Relaxed structures: Fm-3m RbI(110) on Ia-3 Y2O3(110)

2 cells of RbI(110) on 1 of Y2O3(110), with [1-12] along [1-1-1]; the film is strained by +2.3% and +2.3% in the plane and −1.7% along its normal. The learned potential PET-MAD placed the film on the substrate, for up to three pairs of terminations. DFT then relaxed up to 6 Å on each side of the interface, with the rest of the substrate held and the rest of the film rigid, and the same atoms of each slab alone.

The interface (14 I, 60 O, 14 Rb and 40 Y atoms), relaxed in r2SCAN+rVV10:
128
Lattice="9.167 0 0 -3.0557 8.6428 0 0 0 48" pbc="T T F"
O 0.858 4.26 6.593
O 3.828 2.338 6.656
Y 4.315 0.217 6.782
O 6.652 5.924 6.811
O 2.449 6.985 6.854
Y 1.542 2.227 6.961
Y 4.61 6.529 6.988
Y -1.24 4.171 7.135
O 2.268 0.02 7.2
O -0.659 1.963 7.163
Y 1.724 5.346 8.302
O 5.252 7.834 8.537
O 5.252 0.819 8.601
O 4.039 5.229 8.579
Y -1.715 7.266 8.612
Y 4.409 2.998 8.692
O 6.603 3.384 8.834
O -0.465 5.402 8.835
Y 7.477 1.26 8.939
O 2.087 3.108 8.878
O -0.732 8.544 10.249
O 2.057 6.441 10.323
Y 4.379 6.633 10.369
O -0.462 2.312 10.515
Y 4.58 0.002 10.601
Y -1.515 4.332 10.587
O 6.586 6.342 10.65
Y 1.736 2.026 10.819
O 4.054 2.213 10.819
O 6.852 0.077 10.911
Y -1.329 7.422 12.208
O 6.584 3.242 12.288
O 4.05 5.587 12.296
O -0.473 5.26 12.369
Y 7.838 1.361 12.452
O 2.061 3.468 12.534
Y 1.726 5.683 12.452
O 0.862 0.806 12.616
O 0.861 7.841 12.607
Y 4.385 3.381 12.695
O 3.917 8.638 14.004
Y 7.441 4.462 14.08
O -2.329 6.713 14.085
O 3.783 1.839 14.242
Y 1.528 2.161 14.323
Y 4.583 6.482 14.323
O -0.727 2.482 14.404
O 5.25 4.326 14.642
O 2.329 6.251 14.561
Y 1.726 8.502 14.566
Y 7.838 0.94 15.951
O 2.194 3.515 16.03
O -0.862 5.123 16.039
O 0.994 0.853 16.112
Y 4.385 2.96 16.194
Y -1.726 7.282 16.194
O 5.117 7.377 16.35
O 0.473 7.704 16.277
O 5.638 1.08 16.358
Y 1.329 5.542 16.437
O 5.385 4.231 17.746
O 8.173 2.119 17.828
Y 1.329 2.301 17.822
O 2.583 6.624 17.984
Y 4.583 0 18.065
O 3.529 2.018 18.147
Y -1.528 4.321 18.065
Y 4.782 6.342 18.309
O -2.061 6.524 18.303
O 0.727 4.412 18.385
Y 4.787 3.108 19.688
O 1.001 1.274 19.795
O 0.462 7.57 19.778
O 5.648 0.929 19.87
Y 7.838 1.374 19.931
Y 1.715 5.675 19.938
O 3.885 5.12 20.045
O 5.132 7.805 19.966
O 6.985 3.55 20.138
Y -1.74 7.72 20.137
O 3.77 2.333 21.517
Y 4.384 0.107 21.581
O 0.849 4.327 21.57
O 6.86 6.181 21.731
Y 4.533 6.487 21.797
Y 1.515 2.17 21.86
O 2.301 6.793 21.882
O 8.412 1.929 22.057
O 2.186 0.007 22.184
Y -1.345 4.19 22.163
O 4.021 5.005 23.219
Y 1.792 5.181 23.427
O 5.258 7.891 23.35
Y 4.355 2.955 23.53
Y -1.833 7.319 23.51
O 5.21 0.777 23.585
Y 7.334 1.121 23.768
O 2.157 3.043 23.782
O 6.615 3.249 23.757
O -0.402 5.709 23.942
I 0.48 1.11 26.043
Rb 0.888 8.352 25.99
Rb 7.226 4.387 26.096
I 3.492 6.054 26.355
I 5.333 1.945 28.464
Rb 2.107 3.812 28.649
I -0.787 6.242 28.809
Rb 5.126 8.161 28.8
I 0.645 1.778 31.26
Rb 6.756 3.939 31.26
I 3.7 6.099 31.26
Rb 0.645 8.26 31.26
I 5.228 1.778 33.802
Rb 2.172 3.939 33.802
I -0.883 6.099 33.802
Rb 5.228 8.26 33.802
I 0.645 1.778 36.344
Rb 6.756 3.939 36.344
I 3.7 6.099 36.344
Rb 0.645 8.26 36.344
I 5.234 1.777 38.938
Rb 2.183 3.936 38.931
I -0.878 6.099 38.938
Rb 5.239 8.258 38.931
Rb 6.769 3.934 41.308
Rb 0.657 8.256 41.308
I 0.657 1.777 41.384
I 3.713 6.099 41.384

The strained slab of Fm-3m RbI(110) alone (14 I and 14 Rb atoms), relaxed in r2SCAN+rVV10:
28
Lattice="9.167 0 0 -3.0557 8.6428 0 0 0 28.8" pbc="T T F"
I 0.654 1.772 6.817
I 3.712 6.088 6.817
Rb 6.769 3.929 6.893
Rb 0.649 8.258 6.886
I 5.232 1.77 9.273
Rb 2.183 3.932 9.274
I -0.878 6.097 9.273
Rb 5.235 8.248 9.265
I 0.641 1.778 11.859
Rb 6.753 3.938 11.859
I 3.697 6.099 11.859
Rb 0.641 8.26 11.859
I 5.225 1.778 14.401
Rb 2.169 3.938 14.401
I -0.886 6.099 14.401
Rb 5.225 8.26 14.401
I 0.641 1.778 16.943
Rb 6.753 3.938 16.943
I 3.697 6.099 16.943
Rb 0.641 8.26 16.943
I 5.231 1.777 19.537
Rb 2.18 3.936 19.53
I -0.881 6.098 19.537
Rb 5.236 8.257 19.53
Rb 6.766 3.934 21.907
Rb 0.654 8.255 21.907
I 0.654 1.777 21.983
I 3.709 6.098 21.983

The interface (14 I, 60 O, 14 Rb and 40 Y atoms), relaxed in r2SCAN+rVV10:
128
Lattice="9.167 0 0 -3.0557 8.6428 0 0 0 48" pbc="T T F"
O 5.155 0.825 6.577
Y 1.737 5.123 6.624
O 5.423 8.007 6.591
O 3.927 5.138 6.665
Y 4.38 2.929 6.825
O -0.431 5.522 6.787
Y -1.753 7.263 6.839
O 2.05 3.072 6.911
Y 7.308 1.183 6.998
O 6.492 3.27 6.973
Y 4.395 6.605 8.203
O -0.757 8.548 8.203
O 2.039 6.404 8.334
O -0.489 2.272 8.488
Y -1.496 4.283 8.454
Y 1.501 8.625 8.521
O 6.604 6.33 8.609
Y 1.686 2.013 8.806
O 4.019 2.173 8.849
O 6.793 0.095 8.857
O 4.067 5.609 10.246
Y -1.328 7.403 10.22
O 6.594 3.25 10.267
Y 7.82 1.367 10.43
O -0.473 5.261 10.351
Y 1.728 5.679 10.45
O 2.052 3.471 10.517
O 0.85 0.788 10.605
O 0.835 7.836 10.592
Y 4.398 3.394 10.671
O 3.917 8.638 11.98
Y 7.441 4.462 12.056
O -2.329 6.713 12.061
O 3.783 1.839 12.218
Y 1.528 2.161 12.299
Y 4.583 6.482 12.299
O -0.727 2.482 12.381
O 2.329 6.251 12.537
Y 1.726 8.502 12.543
O 5.25 4.326 12.618
Y 7.838 0.94 13.927
O 2.194 3.515 14.007
O -0.862 5.123 14.015
O 0.994 0.853 14.088
Y 4.385 2.96 14.17
Y -1.726 7.282 14.17
O 5.638 1.08 14.334
O 5.117 7.377 14.326
O 0.473 7.704 14.253
Y 1.329 5.542 14.414
O 5.385 4.231 15.722
O 8.173 2.119 15.804
Y 1.329 2.301 15.799
Y 4.583 0 16.042
Y -1.528 4.321 16.042
O 2.583 6.624 15.96
O 3.529 2.018 16.123
Y 4.782 6.342 16.285
O -2.061 6.524 16.28
O 0.727 4.412 16.361
Y 4.782 3.101 17.67
O 0.473 7.563 17.749
O 5.638 0.939 17.83
O 0.994 1.265 17.758
Y 7.838 1.361 17.913
Y 1.726 5.683 17.913
O 5.117 7.789 17.995
O 6.973 3.52 18.068
O 3.917 5.128 18.077
Y -1.726 7.703 18.156
Y 4.386 0.146 19.541
O 0.857 4.326 19.472
O 3.799 2.393 19.554
O 6.832 6.15 19.707
Y 1.538 2.156 19.768
Y 4.577 6.496 19.768
O 2.32 6.808 19.878
O 2.191 0.002 20.046
Y -1.306 4.174 20.01
O 8.446 1.934 20.061
O 5.335 0.826 21.491
O 4.052 5.194 21.543
Y 1.751 5.292 21.461
O 5.219 7.869 21.502
Y 4.413 2.987 21.665
Y -1.736 7.277 21.674
O 2.079 3.071 21.786
O 6.641 3.397 21.814
O -0.464 5.387 21.842
Y 7.518 1.264 22.057
O 2.394 0.044 22.912
Y 4.406 6.692 23.199
O 2.103 6.457 23.337
Y 4.618 0.032 23.401
Y -1.546 4.405 23.425
O 6.491 6.21 23.429
Y 1.864 1.937 23.602
O -0.357 2.475 23.605
O 4.012 2.181 23.663
O 6.811 0.063 23.863
Rb 7.946 1.357 26.015
I 5.489 4.245 26.113
Rb 2.173 6.102 26.232
I -0.646 8.535 26.3
I 0.656 3.899 28.576
Rb 3.872 1.994 28.715
Rb 6.909 6.242 28.715
I 3.717 8.23 28.82
Rb 8.375 1.858 31.268
I 5.319 4.019 31.268
Rb 2.263 6.18 31.268
I -0.792 8.34 31.268
Rb 3.791 1.858 33.809
I 0.735 4.019 33.809
Rb 6.847 6.18 33.809
I 3.791 8.34 33.809
Rb 8.375 1.858 36.351
I 5.319 4.019 36.351
Rb 2.263 6.18 36.351
I -0.792 8.34 36.351
Rb 3.802 1.855 38.939
I 0.741 4.018 38.946
Rb 6.858 6.177 38.939
I 3.797 8.339 38.946
Rb 8.387 1.854 41.316
Rb 2.276 6.175 41.316
I 5.331 4.018 41.392
I -0.78 8.339 41.392
